Relaxed structures from a DFT study of the reaction SiHCl* → SiH* + Cl* (decomposition of an adsorbed fragment; the group's Cl moves to a surface Ge atom that is three or more bonds from its site) bridging neighbouring atoms of two dimers in one row (Ge and Ge) on otherwise clean Si(001)-2×1, with its top layer of Ge

They can include metastable forms and reference structures, such as a clean host or a free molecule. Learned potentials proposed many of the starting structures, and made any amorphous part.

A slab (ClGe16H36Si97, net moment 1 μB), relaxed in r2SCAN+rVV10 with the first 64 atoms held:
150
Lattice="15.3748 0 0 0 15.3748 0 0 0 25" pbc="T T F"
H 1.922 0.789 6
H 5.766 0.789 6
H 9.609 0.789 6
H 13.453 0.789 6
H 1.922 3.055 6
H 5.766 3.055 6
H 9.609 3.055 6
H 13.453 3.055 6
H 1.922 4.633 6
H 5.766 4.633 6
H 9.609 4.633 6
H 13.453 4.633 6
H 1.922 6.899 6
H 5.766 6.899 6
H 9.609 6.899 6
H 13.453 6.899 6
H 1.922 8.476 6
H 5.766 8.476 6
H 9.609 8.476 6
H 13.453 8.476 6
H 1.922 10.742 6
H 5.766 10.742 6
H 9.609 10.742 6
H 13.453 10.742 6
H 1.922 12.32 6
H 5.766 12.32 6
H 9.609 12.32 6
H 13.453 12.32 6
H 1.922 14.586 6
H 5.766 14.586 6
H 9.609 14.586 6
H 13.453 14.586 6
Si 1.922 1.922 6.968
Si 5.766 1.922 6.968
Si 9.609 1.922 6.968
Si 13.453 1.922 6.968
Si 1.922 5.766 6.968
Si 5.766 5.766 6.968
Si 9.609 5.766 6.968
Si 13.453 5.766 6.968
Si 1.922 9.609 6.968
Si 5.766 9.609 6.968
Si 9.609 9.609 6.968
Si 13.453 9.609 6.968
Si 1.922 13.453 6.968
Si 5.766 13.453 6.968
Si 9.609 13.453 6.968
Si 13.453 13.453 6.968
Si 0 1.922 8.327
Si 3.844 1.922 8.327
Si 7.687 1.922 8.327
Si 11.531 1.922 8.327
Si 0 5.766 8.327
Si 3.844 5.766 8.327
Si 7.687 5.766 8.327
Si 11.531 5.766 8.327
Si 0 9.609 8.327
Si 3.844 9.609 8.327
Si 7.687 9.609 8.327
Si 11.531 9.609 8.327
Si 0 13.453 8.327
Si 3.844 13.453 8.327
Si 7.687 13.453 8.327
Si 11.531 13.453 8.327
Si 3.864 -0.001 9.697
Si 7.647 0 9.695
Si 15.328 0.002 9.685
Si 3.89 3.843 9.689
Si 7.671 3.842 9.689
Si 11.556 3.846 9.699
Si 15.347 3.841 9.686
Si 3.866 7.682 9.673
Si 7.658 7.687 9.687
Si 11.562 7.684 9.676
Si 15.342 7.685 9.679
Si 3.878 11.538 9.671
Si 7.667 11.532 9.673
Si 11.577 11.536 9.675
Si 15.36 11.535 9.678
Si 11.538 15.371 9.692
Si 9.624 11.542 10.948
Si 1.897 0.003 10.974
Si 9.589 0.009 10.996
Si 1.931 3.839 10.96
Si 9.606 3.847 11.001
Si 1.918 7.682 10.959
Si 9.617 7.654 10.965
Si 1.936 11.534 10.963
Si 5.755 0.006 11.14
Si 13.433 0.016 11.116
Si 5.788 3.836 11.126
Si 13.46 3.84 11.123
Si 5.749 7.665 11.101
Si 13.452 7.671 11.106
Si 13.473 11.547 11.104
Si 5.772 11.553 11.089
Si 9.725 9.604 12.23
Si 1.921 1.927 12.314
Si 9.58 1.925 12.345
Si 1.944 5.758 12.283
Si 9.609 5.768 12.344
Si 1.977 9.61 12.279
Si 1.923 13.45 12.309
Si 9.57 13.438 12.308
Si 5.71 9.616 12.433
Si 5.786 1.926 12.545
Si 13.429 1.924 12.535
Si 5.748 5.759 12.526
Si 13.407 5.76 12.52
Si 13.491 9.614 12.468
Si 5.766 13.446 12.529
Si 13.466 13.467 12.504
Si 7.784 9.612 13.526
Si 0.065 5.793 13.736
Si 0.108 9.585 13.734
Si 11.51 9.609 13.738
Si 11.45 13.468 13.746
Si 0.062 1.796 13.8
Si 7.775 1.864 13.836
Si 3.777 2.06 13.802
Si 11.441 2.109 13.832
Si 3.746 5.636 13.784
Si 11.421 5.638 13.822
Si 7.742 5.708 13.807
Si 3.774 9.726 13.795
Si 3.771 13.328 13.801
Si 0.073 13.6 13.809
Si 7.757 13.567 13.829
Ge 2.916 0.01 14.605
Ge 10.514 0.09 14.637
Ge 0.99 3.802 14.641
Ge 1.006 11.589 14.631
Ge 3.236 7.677 14.915
Ge 8.464 7.709 14.947
Ge 8.421 11.524 14.944
Ge 0.741 7.685 15.029
Ge 10.954 7.671 14.983
Ge 10.899 11.523 15.003
Ge 8.492 3.809 15.052
Ge 0.532 0.013 15.409
Ge 8.145 0.014 15.411
Ge 3.37 3.853 15.43
Ge 3.385 11.528 15.422
Ge 11.04 3.873 15.472
H 6.018 9.625 15.878
Si 7.51 9.608 16.035
H 0.19 7.701 16.458
H 11.401 7.743 16.451
H 11.399 11.521 16.453
Cl 3.989 7.646 16.98

A slab (ClGe16H33Si97, net moment 2 μB), relaxed in r2SCAN+rVV10 with the first 64 atoms held:
147
Lattice="15.3748 0 0 0 15.3748 0 0 0 25" pbc="T T F"
H 1.922 0.789 6
H 5.766 0.789 6
H 9.609 0.789 6
H 13.453 0.789 6
H 1.922 3.055 6
H 5.766 3.055 6
H 9.609 3.055 6
H 13.453 3.055 6
H 1.922 4.633 6
H 5.766 4.633 6
H 9.609 4.633 6
H 13.453 4.633 6
H 1.922 6.899 6
H 5.766 6.899 6
H 9.609 6.899 6
H 13.453 6.899 6
H 1.922 8.476 6
H 5.766 8.476 6
H 9.609 8.476 6
H 13.453 8.476 6
H 1.922 10.742 6
H 5.766 10.742 6
H 9.609 10.742 6
H 13.453 10.742 6
H 1.922 12.32 6
H 5.766 12.32 6
H 9.609 12.32 6
H 13.453 12.32 6
H 1.922 14.586 6
H 5.766 14.586 6
H 9.609 14.586 6
H 13.453 14.586 6
Si 1.922 1.922 6.968
Si 5.766 1.922 6.968
Si 9.609 1.922 6.968
Si 13.453 1.922 6.968
Si 1.922 5.766 6.968
Si 5.766 5.766 6.968
Si 9.609 5.766 6.968
Si 13.453 5.766 6.968
Si 1.922 9.609 6.968
Si 5.766 9.609 6.968
Si 9.609 9.609 6.968
Si 13.453 9.609 6.968
Si 1.922 13.453 6.968
Si 5.766 13.453 6.968
Si 9.609 13.453 6.968
Si 13.453 13.453 6.968
Si 0 1.922 8.327
Si 3.844 1.922 8.327
Si 7.687 1.922 8.327
Si 11.531 1.922 8.327
Si 0 5.766 8.327
Si 3.844 5.766 8.327
Si 7.687 5.766 8.327
Si 11.531 5.766 8.327
Si 0 9.609 8.327
Si 3.844 9.609 8.327
Si 7.687 9.609 8.327
Si 11.531 9.609 8.327
Si 0 13.453 8.327
Si 3.844 13.453 8.327
Si 7.687 13.453 8.327
Si 11.531 13.453 8.327
Si 7.647 -0.001 9.696
Si 15.324 0.001 9.686
Si 3.889 3.843 9.687
Si 7.672 3.848 9.691
Si 11.56 3.847 9.696
Si 15.354 3.841 9.681
Si 3.859 7.681 9.673
Si 7.652 7.688 9.687
Si 11.555 7.683 9.676
Si 15.34 7.686 9.681
Si 3.878 11.537 9.671
Si 7.673 11.53 9.677
Si 11.583 11.535 9.676
Si 15.366 11.535 9.676
Si 3.865 15.372 9.696
Si 11.537 15.371 9.693
Si 1.897 -0.001 10.971
Si 9.589 0.001 10.996
Si 1.932 3.839 10.963
Si 9.615 3.847 11.003
Si 1.913 7.684 10.967
Si 9.611 7.675 10.968
Si 1.938 11.532 10.966
Si 9.634 11.557 10.954
Si 13.428 0.007 11.118
Si 5.786 3.828 11.122
Si 13.467 3.827 11.111
Si 5.742 7.666 11.1
Si 13.443 7.681 11.104
Si 5.772 11.556 11.084
Si 13.482 11.555 11.099
Si 5.754 15.37 11.139
Si 1.919 1.922 12.311
Si 9.578 1.924 12.334
Si 1.946 5.762 12.292
Si 1.976 9.606 12.293
Si 9.713 9.618 12.254
Si 1.922 13.449 12.31
Si 9.585 13.442 12.329
Si 9.573 5.791 12.352
Si 5.701 9.622 12.426
Si 5.78 1.915 12.539
Si 13.428 1.92 12.529
Si 5.732 5.751 12.516
Si 13.429 5.755 12.491
Si 13.474 9.622 12.465
Si 5.774 13.437 12.536
Si 13.443 13.463 12.515
Si 7.76 9.599 13.531
Si 0.057 5.79 13.745
Si 0.086 9.59 13.735
Si 0.059 1.787 13.796
Si 7.771 1.824 13.821
Si 3.773 2.053 13.798
Si 11.432 2.071 13.814
Si 3.746 5.623 13.788
Si 11.458 5.594 13.805
Si 7.71 5.687 13.811
Si 3.778 9.737 13.798
Si 11.525 9.822 13.774
Si 3.772 13.32 13.8
Si 11.448 13.347 13.789
Si 7.765 13.519 13.839
Si 0.064 13.597 13.799
Ge 2.913 0.001 14.602
Ge 10.556 0.015 14.602
Ge 0.982 3.793 14.635
Ge 10.809 7.722 14.552
Ge 0.995 11.59 14.629
Ge 3.27 7.676 14.907
Ge 8.589 11.508 14.912
Ge 8.438 3.778 15.042
Ge 0.753 7.69 15.016
Ge 8.371 7.698 14.972
Ge 0.528 0.005 15.404
Ge 3.363 3.841 15.431
Ge 10.982 3.841 15.449
Ge 3.376 11.53 15.428
Ge 11.082 11.555 15.426
Ge 8.188 15.361 15.393
H 6.029 9.617 15.854
Si 7.521 9.669 16.02
Cl 4.035 7.634 16.966
